Relaxed point defects in NaBSi3O8 (P-1)

Each is one defect in a periodic cell, named by the atoms that it adds and removes. Nearby atoms may have rearranged, and its site needn't be the most stable one. Unless it was free, the lattice is the bulk crystal's, which may come from another functional.

One O vacancy (B8Na8O63Si24, charge +2), loosely relaxed in r2SCAN+rVV10:
103
Lattice="8.6643 2.7582 -6.0788 1.8323 -9.2312 6.0996 0.0107 -10.1094 -6.0291" pbc="T T T"
O 7.727 -6.328 -9.828
O 5.78 -9.47 -8.509
O 8.461 -11.077 -8.34
Si 7.727 -6.151 -8.227
O 9.235 -6.539 -7.722
O 7.441 -4.663 -7.693
O 6.682 -7.171 -7.528
O 9.925 -13.691 -7.385
B 6.132 -4.161 -7.357
B 9.433 -10.609 -7.328
O 9.459 -9.135 -7.286
Si 5.671 -8.385 -7.32
O 4.157 -7.85 -7.18
O 8.522 -1.316 -7.196
Na 6.746 -11.611 -6.992
O 5.584 -4.695 -6.056
O 8.856 -10.999 -5.993
O 6.177 -9.124 -5.97
Na 0.726 -8.72 -5.336
Na 8.444 -8.74 -5.308
Na 5.377 -2.477 -5.053
O 3.247 -12.43 -5.007
O 5.631 -11.141 -4.963
Si 1.734 -11.851 -4.817
B 6.064 -9.84 -4.815
O 7.549 -6.127 -4.847
Si 6.02 -5.58 -4.78
B 8.532 -16.078 -4.664
Si 9.16 -11.934 -4.72
O 2.358 -4.661 -4.716
O 6.707 1.787 -4.739
O 7.996 -13.046 -4.643
O 5.021 -6.858 -4.598
O 5.434 -13.678 -4.361
O 9.818 -7.234 -4.426
O 8.573 -2.705 -4.4
O 6.821 -0.823 -4.354
O 7.221 -15.561 -4.322
Si 4.668 -12.261 -4.281
O 2.429 -7.284 -4.343
Si 1.54 -5.937 -4.076
Si 8.983 -5.846 -4.133
Si 5.959 0.538 -4.093
Si 6.972 -14.041 -3.866
Si 8.358 -1.188 -3.906
O 6.744 -9.344 -3.724
Si 3.907 -7.602 -3.692
O 3.35 -2.721 -3.75
O 4.092 -9.245 -3.603
O 1.657 -10.856 -3.533
O 5.865 -4.571 -3.509
O 9.126 -11.006 -3.39
O 4.393 -11.781 -2.762
O 1.345 -5.725 -2.5
O 8.784 -5.703 -2.539
O 6.954 -13.769 -2.275
Si 4.205 -10.247 -2.27
O 3.904 -7.082 -2.179
Si 6.688 -8.935 -2.124
Si 3.458 -2.498 -2.103
Si 2.283 -15.428 -2.043
Si 4.586 -17.23 -1.882
Si 1.432 -10.643 -1.946
Si 5.841 -4.27 -1.919
Si 8.918 -10.798 -1.797
O 6.299 -7.414 -1.823
O 5.001 -2.868 -1.723
O 3.829 -15.806 -1.607
O 8.155 -9.348 -1.571
O 3.162 -0.996 -1.646
O 2.078 -13.926 -1.491
O 2.421 -3.56 -1.483
O 2.886 -10.154 -1.353
O 5.529 -9.859 -1.441
O 7.311 -3.871 -1.359
B 1.817 -0.49 -1.371
O 3.639 -18.374 -1.301
B 5.048 -6.857 -1.261
Si 8.733 -4.672 -1.286
Si 1.339 -4.725 -1.212
O 8.01 -11.926 -1.105
O 5.179 -5.421 -1.046
Na 5.219 -14.188 -0.821
Na 9.593 -7.744 -0.762
Na 2.245 -7.801 -0.687
O 1.287 -0.87 -0.052
O 4.617 -7.44 0.006
O 8.971 -5.571 0.012
O 1.787 -5.556 0.074
Na 4.037 -5.301 0.965
O 1.962 -15.418 1.287
O 6.361 -9.043 1.316
Si 4.913 -8.309 1.309
O 1.21 -7.438 1.326
O 3.744 -9.412 1.436
B 1.232 -5.975 1.391
O 0.714 -2.963 1.398
O 2.9 -11.91 1.643
B 4.077 -12.57 1.791
Si 2.664 -10.358 2.152
O 2.218 -5.493 2.386
O 4.848 -7.272 2.561
O 2.685 -10.267 3.748

One Si vacancy (B8Na8O64Si23, charge -4), loosely relaxed in r2SCAN+rVV10:
103
Lattice="8.6643 2.7582 -6.0788 1.8323 -9.2312 6.0996 0.0107 -10.1094 -6.0291" pbc="T T T"
O 7.717 -6.295 -9.762
O 8.353 -10.959 -8.363
O 5.753 -9.187 -8.318
Si 7.828 -6.125 -8.156
O 7.536 -4.614 -7.679
O 9.79 -13.642 -7.489
O 6.881 -7.167 -7.377
B 6.205 -4.091 -7.396
O 8.461 -1.272 -7.366
B 9.288 -10.554 -7.301
O 4.097 -7.568 -7.327
O 9.362 -9.085 -7.169
Na 6.415 -11.228 -7.031
Si 5.589 -8.019 -6.818
O 8.659 -11.039 -6.072
O 9.015 -15.618 -5.97
O 5.759 -4.399 -6.019
O 5.889 -9.319 -5.9
O 5.372 -6.92 -5.417
Na 5.038 -2.022 -5.44
Na 0.71 -8.748 -5.307
Na 8.253 -8.857 -5.096
Si 6.108 -5.582 -4.968
O 7.698 -5.941 -4.891
O 3.285 -12.494 -4.814
Si 9.071 -11.87 -4.761
Si 1.789 -11.885 -4.747
O 6.158 -11.338 -4.725
O 2.421 -4.687 -4.746
O 6.718 1.841 -4.66
B 8.522 -16.038 -4.597
B 5.7 -9.914 -4.559
O 8.112 -13.136 -4.538
O 2.183 -7.334 -4.549
O 9.847 -7.219 -4.398
O 8.477 -2.637 -4.381
O 7.198 -15.541 -4.329
O 5.425 -13.624 -4.32
O 6.697 -0.703 -4.259
Si 1.563 -5.946 -4.183
Si 4.745 -11.988 -4.106
O 4.339 -10.249 -4.137
Si 9.086 -5.794 -4.112
Si 8.25 -1.107 -3.917
Si 5.894 0.711 -3.855
Si 6.925 -14.015 -3.844
O 3.395 -2.69 -3.782
O 9.012 -10.788 -3.558
O 6.543 -9.168 -3.623
O 5.766 -4.879 -3.536
O 1.607 -10.931 -3.441
Na 3.241 -8.59 -3.213
O 1.346 -5.736 -2.566
O 4.591 -12.167 -2.459
O 8.85 -5.777 -2.499
O 7.036 -13.893 -2.227
O 4.919 -7.756 -2.238
Si 3.428 -2.571 -2.181
Si 2.173 -15.333 -2.048
Si 8.816 -10.637 -1.959
Si 6.362 -8.727 -2.033
Si 5.747 -4.413 -1.999
Si 4.504 -17.14 -1.829
Si 1.492 -10.676 -1.843
O 4.973 -2.976 -1.787
O 0.71 -9.263 -1.668
O 8.037 -9.274 -1.655
O 3.166 -1.077 -1.631
O 3.661 -15.766 -1.547
O 1.941 -13.854 -1.47
O 2.395 -3.585 -1.472
O 7.223 -4.035 -1.424
O 8.001 -11.866 -1.347
O 2.984 -10.411 -1.272
Si 1.264 -4.743 -1.307
Si 8.687 -4.706 -1.287
B 1.852 -0.521 -1.318
O 3.714 -18.39 -1.225
Si 4.462 -11.117 -1.242
O 5.628 -10.008 -1.19
B 5.285 -6.981 -1.084
O 5.023 -5.516 -1.118
O 6.71 -7.387 -1.031
Na 9.315 -7.683 -0.766
Na 5.331 -14.303 -0.681
O 4.688 -12.041 0.05
O 1.354 -0.887 0.013
O 4.517 -7.386 0.105
O 1.626 -5.472 0.066
Na 3.911 -5.095 0.873
O 1.91 -15.173 1.214
B 4.219 -12.47 1.367
Si 4.802 -8.226 1.407
B 1.176 -5.876 1.39
O 0.645 -2.929 1.373
O 3.761 -9.445 1.541
O 1.292 -7.32 1.498
O 6.283 -8.868 1.553
O 2.894 -11.934 1.704
Si 2.674 -10.424 2.207
O 2.128 -5.269 2.373
O 4.57 -7.152 2.598
O 2.666 -10.244 3.815

One Si vacancy (B8Na8O64Si23, charge -3, atomic moments summing to 0.9 μB), loosely relaxed in r2SCAN+rVV10:
103
Lattice="8.6643 2.7582 -6.0788 1.8323 -9.2312 6.0996 0.0107 -10.1094 -6.0291" pbc="T T T"
O 7.717 -6.31 -9.771
O 8.356 -10.976 -8.358
O 5.748 -9.167 -8.329
Si 7.827 -6.122 -8.167
O 7.531 -4.609 -7.692
O 9.78 -13.639 -7.473
O 6.885 -7.164 -7.382
B 6.202 -4.096 -7.39
B 9.286 -10.557 -7.295
O 4.093 -7.57 -7.347
O 8.475 -1.261 -7.348
O 9.349 -9.084 -7.182
Na 6.42 -11.224 -7.042
Si 5.587 -8.005 -6.828
O 8.66 -11.021 -6.058
O 9.022 -15.645 -5.983
O 5.765 -4.401 -6.008
O 5.904 -9.304 -5.909
O 5.359 -6.922 -5.41
Na 5.067 -2.106 -5.379
Na 0.708 -8.706 -5.327
Na 8.231 -8.811 -5.153
Si 6.113 -5.594 -4.97
O 7.699 -5.956 -4.882
O 3.283 -12.494 -4.816
Si 1.793 -11.873 -4.745
Si 9.066 -11.854 -4.745
O 6.144 -11.334 -4.745
O 2.43 -4.69 -4.722
O 6.697 1.836 -4.7
B 8.524 -16.041 -4.61
B 5.691 -9.92 -4.599
O 8.109 -13.122 -4.527
O 2.202 -7.332 -4.524
O 9.852 -7.225 -4.4
O 8.472 -2.632 -4.391
O 7.201 -15.529 -4.343
O 5.42 -13.613 -4.311
O 6.695 -0.699 -4.254
O 4.339 -10.223 -4.151
Si 1.567 -5.948 -4.165
Si 4.739 -11.983 -4.116
Si 9.092 -5.799 -4.113
Si 8.252 -1.105 -3.915
Si 5.893 0.714 -3.862
Si 6.923 -14.006 -3.842
O 3.391 -2.68 -3.777
O 6.542 -9.177 -3.624
O 8.997 -10.771 -3.534
O 5.75 -4.92 -3.52
O 1.629 -10.915 -3.44
Na 3.171 -8.641 -3.183
O 4.589 -12.151 -2.47
O 8.858 -5.786 -2.501
O 1.364 -5.739 -2.545
O 4.945 -7.685 -2.287
O 7.03 -13.893 -2.223
Si 3.431 -2.562 -2.176
Si 2.165 -15.33 -2.035
Si 6.435 -8.856 -2.043
Si 5.741 -4.412 -1.998
Si 8.84 -10.656 -1.934
Si 4.497 -17.136 -1.846
Si 1.483 -10.677 -1.844
O 4.98 -2.976 -1.796
O 0.714 -9.256 -1.683
O 8.039 -9.281 -1.596
O 3.184 -1.067 -1.623
O 3.656 -15.768 -1.548
O 1.942 -13.851 -1.452
O 2.404 -3.577 -1.462
O 7.212 -4.076 -1.407
O 7.996 -11.863 -1.328
O 2.981 -10.405 -1.268
Si 1.281 -4.739 -1.292
Si 8.693 -4.718 -1.291
B 1.869 -0.515 -1.322
O 3.716 -18.389 -1.243
Si 4.443 -11.141 -1.234
O 5.596 -9.994 -1.194
O 6.617 -7.351 -1.228
B 5.179 -6.924 -1.058
O 4.97 -5.5 -1.101
Na 9.55 -7.766 -0.707
Na 5.35 -14.355 -0.642
O 1.358 -0.877 0.011
O 4.693 -12.051 0.054
O 4.496 -7.421 0.076
O 1.643 -5.467 0.079
Na 3.881 -5.024 0.916
O 1.907 -15.158 1.249
B 4.22 -12.479 1.376
Si 4.795 -8.236 1.408
B 1.174 -5.875 1.396
O 0.635 -2.905 1.377
O 3.764 -9.454 1.53
O 6.29 -8.846 1.508
O 1.292 -7.319 1.499
O 2.893 -11.944 1.7
Si 2.675 -10.434 2.203
O 2.114 -5.262 2.387
O 4.567 -7.141 2.573
O 2.688 -10.254 3.81

One B vacancy (B7Na8O64Si24, charge -3), loosely relaxed in r2SCAN+rVV10:
103
Lattice="8.6643 2.7582 -6.0788 1.8323 -9.2312 6.0996 0.0107 -10.1094 -6.0291" pbc="T T T"
O 7.932 -6.368 -9.891
O 5.605 -9.262 -8.738
O 8.251 -10.925 -8.425
Si 7.866 -6.163 -8.286
O 7.614 -4.652 -7.753
O 6.731 -7.097 -7.672
O 9.826 -13.638 -7.5
B 9.259 -10.606 -7.368
Si 5.674 -8.299 -7.409
O 4.194 -7.552 -7.36
B 6.288 -4.15 -7.403
O 8.465 -1.115 -7.411
O 9.332 -9.165 -7.138
Na 6.407 -11.276 -6.744
O 6.067 -9.183 -6.224
O 8.743 -11.206 -6.132
O 5.807 -4.555 -6.053
Na 5.181 -2.358 -5.313
Na 7.699 -9.242 -4.889
O 7.562 -6.169 -4.869
O 3.38 -12.528 -4.792
Si 9.183 -11.988 -4.807
Na 1.526 -9.034 -4.846
O 4.924 -6.681 -4.799
Si 6.052 -5.56 -4.81
O 2.474 -4.62 -4.784
O 6.872 1.767 -4.849
B 8.713 -16.088 -4.715
Si 1.862 -11.959 -4.736
O 8.191 -13.231 -4.587
O 6.03 -11.424 -4.56
O 6.738 -0.764 -4.514
O 9.84 -7.266 -4.381
O 8.486 -2.687 -4.372
O 7.39 -15.638 -4.319
O 2.538 -7.18 -4.297
O 5.471 -13.896 -4.227
Si 8.991 -5.888 -4.183
Si 5.908 0.643 -4.247
Si 4.868 -12.314 -4.052
O 3.671 -9.37 -4.116
Si 1.689 -5.867 -4.134
Si 8.261 -1.134 -3.972
Si 7.05 -14.127 -3.849
Si 4.306 -7.954 -3.825
O 3.489 -2.701 -3.742
O 9.022 -10.909 -3.583
O 6.049 -8.483 -3.513
O 5.971 -4.597 -3.484
O 1.572 -11.101 -3.4
O 8.796 -5.693 -2.588
O 4.484 -12.176 -2.463
O 1.37 -5.604 -2.545
O 7.106 -13.846 -2.252
O 4.113 -7.341 -2.264
Si 2.211 -15.399 -2.132
Si 3.498 -2.494 -2.148
Si 8.846 -10.68 -1.997
Si 6.433 -8.777 -2.013
Si 5.81 -4.294 -1.909
Si 4.578 -17.149 -1.845
Si 1.482 -10.778 -1.823
O 8.011 -9.28 -1.82
O 1.903 -13.89 -1.683
O 0.697 -9.344 -1.655
O 5.031 -2.866 -1.693
O 3.227 -0.986 -1.675
O 3.725 -15.763 -1.627
O 2.432 -3.473 -1.402
Si 4.424 -11.119 -1.252
O 5.538 -9.955 -1.329
Si 8.741 -4.704 -1.301
Si 1.273 -4.594 -1.301
B 1.925 -0.467 -1.304
O 8.126 -11.89 -1.247
O 2.931 -10.476 -1.166
O 6.323 -7.378 -1.199
B 4.952 -6.868 -1.194
O 7.262 -4.035 -1.246
O 3.785 -18.347 -1.139
O 4.947 -5.388 -1.133
Na 2.193 -7.647 -1.028
Na 9.685 -7.795 -0.799
Na 5.441 -14.428 -0.649
O 9.113 -5.588 -0.039
O 1.58 -5.479 0
O 1.452 -0.96 0.01
O 4.791 -11.949 0.075
O 4.289 -7.293 0.081
Na 3.835 -5.03 0.829
O 6.294 -8.83 1.143
O 1.122 -7.43 1.218
O 2.05 -15.26 1.253
Si 4.791 -8.208 1.299
B 1.129 -5.964 1.325
O 0.742 -3.049 1.313
B 4.295 -12.41 1.377
O 3.754 -9.423 1.463
O 2.981 -11.903 1.755
Si 2.691 -10.389 2.201
O 2.166 -5.53 2.297
O 4.71 -7.255 2.593
O 2.725 -10.137 3.801

One B vacancy (B7Na8O64Si24, charge -2, atomic moments summing to 0.8 μB), loosely relaxed in r2SCAN+rVV10:
103
Lattice="8.6643 2.7582 -6.0788 1.8323 -9.2312 6.0996 0.0107 -10.1094 -6.0291" pbc="T T T"
O 7.914 -6.373 -9.866
O 5.622 -9.246 -8.718
O 8.235 -10.986 -8.388
Si 7.864 -6.142 -8.265
O 7.625 -4.618 -7.767
O 6.713 -7.051 -7.649
O 9.845 -13.639 -7.49
B 9.268 -10.621 -7.381
Si 5.693 -8.284 -7.391
B 6.296 -4.122 -7.42
O 8.471 -1.129 -7.414
O 4.195 -7.571 -7.323
O 9.316 -9.164 -7.208
Na 6.403 -11.255 -6.694
O 6.127 -9.135 -6.192
O 8.807 -11.186 -6.111
O 5.843 -4.5 -6.058
O 9.175 -15.685 -6.045
Na 5.173 -2.323 -5.323
Na 1.165 -8.917 -5.068
Na 7.847 -9.074 -4.944
O 6.858 1.767 -4.854
O 3.318 -12.593 -4.764
Si 9.226 -12.005 -4.806
O 4.925 -6.552 -4.789
O 7.571 -6.175 -4.847
Si 6.105 -5.473 -4.807
O 2.473 -4.687 -4.753
B 8.708 -16.095 -4.708
Si 1.825 -11.957 -4.733
O 8.15 -13.176 -4.584
O 5.797 -11.295 -4.549
O 6.719 -0.774 -4.483
O 9.842 -7.288 -4.383
O 8.49 -2.693 -4.368
O 7.388 -15.625 -4.339
O 3.776 -9.251 -4.348
O 2.57 -7.286 -4.269
O 5.48 -13.881 -4.245
Si 9.01 -5.897 -4.163
Si 5.905 0.641 -4.231
Si 1.705 -5.938 -4.102
Si 4.8 -12.359 -4.037
Si 7.052 -14.122 -3.851
Si 8.235 -1.155 -3.942
Si 4.339 -7.773 -3.824
O 3.501 -2.749 -3.733
O 9.106 -10.911 -3.599
O 5.947 -8.487 -3.531
O 6.025 -4.544 -3.47
O 1.646 -10.995 -3.438
O 8.816 -5.71 -2.566
O 1.388 -5.671 -2.522
O 4.434 -12.247 -2.442
O 7.109 -13.858 -2.253
O 4.073 -7.349 -2.245
Si 2.224 -15.399 -2.135
Si 3.507 -2.52 -2.139
Si 8.862 -10.679 -2.027
Si 6.403 -8.823 -2.038
O 7.994 -9.288 -1.909
Si 5.835 -4.289 -1.887
Si 4.591 -17.155 -1.847
Si 1.484 -10.764 -1.842
O 1.916 -13.887 -1.697
O 5.036 -2.878 -1.658
O 3.23 -1.009 -1.671
O 3.737 -15.77 -1.618
O 0.698 -9.333 -1.644
O 5.527 -10.019 -1.37
O 2.434 -3.504 -1.414
O 8.102 -11.87 -1.293
Si 8.762 -4.707 -1.288
Si 1.274 -4.62 -1.299
B 1.929 -0.485 -1.315
O 3.793 -18.359 -1.152
Si 4.413 -11.184 -1.233
O 2.94 -10.488 -1.176
O 6.305 -7.429 -1.222
B 4.953 -6.884 -1.177
O 4.969 -5.411 -1.152
O 7.281 -4.054 -1.206
Na 2.171 -7.649 -0.941
Na 9.67 -7.8 -0.82
Na 5.449 -14.401 -0.661
O 1.582 -5.481 0.014
O 1.446 -0.958 0.006
O 4.791 -12.013 0.087
O 4.292 -7.304 0.088
Na 3.837 -5.038 0.813
O 6.294 -8.841 1.152
O 1.132 -7.438 1.237
O 2.072 -15.383 1.277
Si 4.792 -8.222 1.307
B 1.135 -5.965 1.337
B 4.303 -12.46 1.403
O 0.681 -3.004 1.371
O 3.759 -9.443 1.459
O 2.992 -11.935 1.76
Si 2.699 -10.415 2.198
O 2.178 -5.533 2.298
O 4.725 -7.257 2.594
O 2.73 -10.153 3.795

One interstitial O atom (B8Na8O65Si24, charge -2), loosely relaxed in r2SCAN+rVV10:
105
Lattice="8.6643 2.7582 -6.0788 1.8323 -9.2312 6.0996 0.0107 -10.1094 -6.0291" pbc="T T T"
O 7.813 -6.504 -9.844
O 5.619 -9.342 -8.612
O 8.233 -10.979 -8.272
Si 7.858 -6.256 -8.251
O 7.586 -4.76 -7.763
O 6.836 -7.272 -7.506
B 6.307 -4.123 -7.463
O 9.867 -13.7 -7.437
B 9.319 -10.599 -7.302
O 9.405 -9.123 -7.254
Si 5.663 -8.353 -7.336
O 4.221 -7.595 -7.258
O 6.497 -2.71 -7.305
O 8.486 -1.156 -7.278
Na 6.668 -11.599 -6.611
O 5.714 -4.603 -6.16
O 5.99 -9.242 -6.056
O 8.873 -11.016 -5.996
Na 5.23 -2.359 -5.378
Na 0.772 -8.561 -5.31
Na 8.226 -8.925 -5.14
O 8.116 -13.252 -4.883
O 3.2 -12.661 -4.784
O 7.498 -6.135 -4.848
Si 6.041 -5.412 -4.824
O 6.713 1.714 -4.834
B 8.588 -16.154 -4.703
Si 1.759 -11.892 -4.735
O 5.317 -11.037 -4.748
B 5.38 -9.563 -4.737
O 2.216 -4.609 -4.688
Si 9.123 -11.912 -4.641
O 4.059 -8.994 -4.552
O 4.865 -6.477 -4.599
O 5.52 -13.664 -4.424
O 9.773 -7.217 -4.388
O 6.685 -0.836 -4.355
O 7.284 -15.626 -4.333
O 2.298 -7.115 -4.278
Si 8.937 -5.83 -4.16
O 8.569 -2.643 -4.241
Si 5.852 0.559 -4.158
Si 4.646 -12.317 -4.098
Si 7.072 -14.055 -3.961
Si 1.275 -5.74 -3.974
Si 3.817 -7.526 -3.909
O 6.319 -9.006 -3.759
O 3.443 -2.725 -3.754
Si 8.224 -1.13 -3.835
O 7.999 -11.2 -3.576
O 6.036 -4.339 -3.597
O 10.197 -11.076 -3.503
O 1.793 -10.911 -3.452
O 8.738 -5.654 -2.575
O 4.457 -12.209 -2.498
O 7.119 -13.766 -2.373
O 4.02 -7.515 -2.301
O 1.485 -5.802 -2.321
Si 8.981 -10.805 -2.234
Si 6.606 -9.001 -2.181
Si 3.457 -2.517 -2.158
Si 2.237 -15.435 -2.058
Si 5.819 -4.26 -1.994
Si 4.616 -17.13 -1.851
Si 1.579 -10.715 -1.864
O 8.184 -9.327 -1.888
O 1.931 -13.915 -1.656
O 0.734 -9.329 -1.668
O 4.986 -2.889 -1.66
O 3.189 -1.005 -1.677
O 3.771 -15.76 -1.558
O 6.326 -7.532 -1.55
O 5.654 -10.092 -1.417
B 5.004 -6.977 -1.352
O 5.012 -5.496 -1.397
O 2.421 -3.507 -1.418
Si 8.706 -4.701 -1.261
O 7.239 -3.996 -1.265
B 1.89 -0.465 -1.333
O 3.79 -18.335 -1.208
Si 4.478 -11.176 -1.245
O 3.028 -10.434 -1.186
Si 1.265 -4.63 -1.204
Na 2.148 -7.594 -0.894
Na 9.712 -8.041 -0.734
Na 5.322 -14.285 -0.632
O 4.804 -12.062 0.048
O 4.465 -7.274 0.01
O 9.049 -5.64 -0.015
O 1.406 -0.906 -0.002
O 1.677 -5.391 0.153
Na 3.904 -5.045 0.737
O 1.891 -15.613 1.204
O 6.247 -8.924 1.229
O 1.087 -7.396 1.232
Si 4.815 -8.148 1.302
B 4.217 -12.407 1.389
B 1.189 -5.93 1.415
O 3.636 -9.211 1.494
O 0.566 -2.864 1.482
O 2.972 -11.729 1.62
Si 2.647 -10.285 2.187
O 2.261 -5.604 2.382
O 4.833 -7.155 2.585
O 2.683 -10.122 3.794

One interstitial O atom (B8Na8O65Si24, charge -1, atomic moments summing to 0.9 μB), loosely relaxed in r2SCAN+rVV10:
105
Lattice="8.6643 2.7582 -6.0788 1.8323 -9.2312 6.0996 0.0107 -10.1094 -6.0291" pbc="T T T"
O 7.831 -6.451 -9.828
O 5.645 -9.362 -8.602
O 8.26 -11.056 -8.321
Si 7.852 -6.238 -8.229
O 7.605 -4.737 -7.73
O 6.8 -7.239 -7.51
O 9.87 -13.7 -7.422
B 6.321 -4.129 -7.421
B 9.275 -10.618 -7.317
O 9.325 -9.145 -7.281
Si 5.653 -8.351 -7.339
O 4.197 -7.62 -7.275
O 8.482 -1.145 -7.274
O 6.488 -2.705 -7.209
Na 6.578 -11.503 -6.753
O 5.999 -9.231 -6.053
O 5.72 -4.648 -6.147
O 8.751 -11.021 -6.011
Na 0.775 -8.647 -5.323
Na 5.268 -2.424 -5.274
Na 8.273 -8.861 -5.166
O 8.159 -13.261 -4.857
O 3.235 -12.626 -4.789
O 7.544 -6.145 -4.837
Si 6.07 -5.458 -4.815
O 2.361 -4.641 -4.776
O 6.772 1.727 -4.791
B 8.617 -16.146 -4.678
Si 1.772 -11.899 -4.742
Si 9.06 -11.859 -4.654
O 5.429 -11.073 -4.738
B 5.446 -9.6 -4.728
O 4.926 -6.567 -4.619
O 4.113 -9.08 -4.491
O 5.541 -13.681 -4.4
O 2.352 -7.202 -4.357
O 9.821 -7.242 -4.395
O 8.522 -2.673 -4.351
O 6.698 -0.826 -4.381
O 7.306 -15.634 -4.311
Si 5.878 0.572 -4.156
Si 4.68 -12.32 -4.093
Si 8.985 -5.857 -4.141
Si 1.509 -5.813 -4.088
Si 7.093 -14.069 -3.949
Si 3.884 -7.594 -3.919
Si 8.236 -1.16 -3.891
O 6.399 -9.034 -3.755
O 3.477 -2.746 -3.739
O 9.742 -10.561 -3.568
O 6.017 -4.401 -3.577
O 7.929 -11.332 -3.456
O 1.758 -10.92 -3.455
O 8.788 -5.698 -2.553
O 4.477 -12.206 -2.491
O 1.39 -5.658 -2.475
O 7.148 -13.73 -2.365
O 3.956 -7.464 -2.311
Si 6.543 -8.953 -2.155
Si 2.212 -15.415 -2.066
Si 8.9 -10.73 -2.065
Si 3.477 -2.512 -2.144
Si 5.811 -4.28 -1.975
Si 4.59 -17.14 -1.874
Si 1.532 -10.745 -1.867
O 8.079 -9.321 -1.737
O 5.008 -2.885 -1.663
O 3.213 -0.998 -1.668
O 3.752 -15.762 -1.587
O 1.922 -13.917 -1.568
O 0.717 -9.344 -1.643
O 6.271 -7.466 -1.59
O 5.541 -10.011 -1.441
O 4.944 -5.468 -1.354
O 2.435 -3.496 -1.394
B 4.948 -6.942 -1.342
Si 8.72 -4.721 -1.257
O 7.242 -4.05 -1.258
B 1.899 -0.478 -1.34
O 3.765 -18.346 -1.228
Si 4.447 -11.164 -1.242
O 2.969 -10.498 -1.158
Si 1.268 -4.605 -1.234
Na 5.35 -14.218 -0.794
Na 2.14 -7.648 -0.849
Na 9.695 -7.956 -0.748
O 4.421 -7.303 -0.002
O 9.071 -5.639 0.003
O 1.413 -0.905 -0.004
O 4.857 -12.016 0.051
O 1.655 -5.472 0.066
Na 3.885 -5.055 0.76
O 6.282 -8.873 1.206
Si 4.817 -8.168 1.287
O 1.139 -7.414 1.274
O 1.897 -15.371 1.36
B 4.294 -12.409 1.369
B 1.165 -5.942 1.376
O 3.703 -9.301 1.478
O 0.611 -2.909 1.45
O 3.014 -11.811 1.634
Si 2.687 -10.346 2.178
O 2.191 -5.509 2.36
O 4.786 -7.163 2.559
O 2.713 -10.175 3.785

One interstitial Si atom (B8Na8O64Si25, charge +4), loosely relaxed in r2SCAN+rVV10:
105
Lattice="8.6643 2.7582 -6.0788 1.8323 -9.2312 6.0996 0.0107 -10.1094 -6.0291" pbc="T T T"
O 7.696 -6.497 -9.944
O 5.631 -9.416 -8.569
Si 7.679 -6.282 -8.355
O 8.281 -10.837 -8.29
O 7.453 -4.75 -7.874
O 9.239 -6.535 -7.822
O 6.717 -7.266 -7.536
B 6.17 -4.18 -7.473
O 9.934 -13.609 -7.363
B 9.363 -10.558 -7.322
Si 5.635 -8.431 -7.285
O 8.536 -1.209 -7.287
O 9.496 -9.084 -7.122
O 4.162 -7.749 -7.145
Na 6.663 -11.516 -6.725
O 5.727 -4.632 -6.138
O 8.888 -11.065 -6.044
O 6.069 -9.276 -6.002
O 1.537 -10.833 -5.899
Na 0.712 -8.615 -5.334
Na 8.216 -9.025 -5.168
Na 5.279 -2.461 -5.201
O 7.608 -6.15 -4.921
B 8.484 -16.138 -4.828
O 3.224 -12.6 -4.772
Si 6.103 -5.488 -4.85
O 2.588 -4.685 -4.754
Si 9.21 -11.913 -4.729
Si 1.831 -11.795 -4.674
O 5.541 -11.136 -4.693
B 5.526 -9.681 -4.688
O 5.031 -6.662 -4.657
O 8.083 -13.055 -4.621
O 7.212 -15.53 -4.506
O 4.195 -9.174 -4.421
O 2.409 -7.256 -4.366
O 6.739 -0.818 -4.386
O 5.451 -13.677 -4.331
O 8.73 -2.489 -4.308
Si 9.049 -6.118 -4.238
Si 4.645 -12.29 -4.063
O 9.693 -7.624 -4.114
Si 1.666 -5.823 -4.1
Si 5.852 0.528 -4.115
Si 3.943 -7.659 -3.989
Si 6.999 -14.04 -3.929
Si 8.262 -0.993 -3.837
O 6.503 -9.166 -3.685
O 3.484 -2.671 -3.717
O 6.042 -4.449 -3.596
O 9.106 -10.868 -3.484
O 1.902 -10.869 -3.342
O 9.071 -5.405 -2.829
O 4.333 -12.021 -2.469
O 1.497 -5.582 -2.49
O 4.053 -7.401 -2.37
O 6.981 -13.839 -2.322
Si 6.591 -8.968 -2.107
Si 3.552 -2.405 -2.123
Si 2.292 -15.378 -2.043
Si 5.882 -4.212 -2.006
Si 8.913 -10.732 -1.889
Si 1.443 -10.641 -1.852
Si 4.578 -17.16 -1.778
B 5.129 -6.786 -1.767
O 1.964 -13.853 -1.707
O 6.342 -7.413 -1.656
O 5.074 -2.832 -1.677
O 3.21 -0.886 -1.701
O 3.817 -15.734 -1.576
O 8.091 -9.345 -1.585
O 5.033 -5.46 -1.365
Si 8.818 -4.678 -1.38
O 7.337 -4.007 -1.351
O 2.493 -3.365 -1.355
O 3.611 -18.326 -1.297
O 5.502 -9.896 -1.322
Si 1.399 -4.503 -1.281
O 8.102 -11.948 -1.244
Si 4.469 -11.091 -1.193
B 1.898 -0.433 -1.238
Na 0.764 -7.141 -1.072
O 2.896 -10.107 -0.94
Na 5.354 -14.26 -0.749
Na 9.736 -8.003 -0.484
O 9.028 -5.69 -0.153
O 4.65 -11.917 0.127
O 1.753 -5.392 0.068
Si 2.864 -8.894 0.221
O 4.092 -7.841 0.206
O 1.479 -8.268 0.695
Na 4.193 -5.258 0.832
O 8.358 -7.493 1.22
O 2.04 -15.312 1.347
O 6.229 -9.133 1.335
B 1.375 -5.394 1.4
O 0.585 -2.732 1.449
B 4.326 -12.473 1.471
O 3.522 -9.574 1.637
Si 4.846 -8.418 1.578
O 2.963 -12.129 1.909
O 2.356 -5.547 2.341
Si 2.524 -10.741 2.523
O 4.817 -7.249 2.634
O 2.659 -10.328 4.029
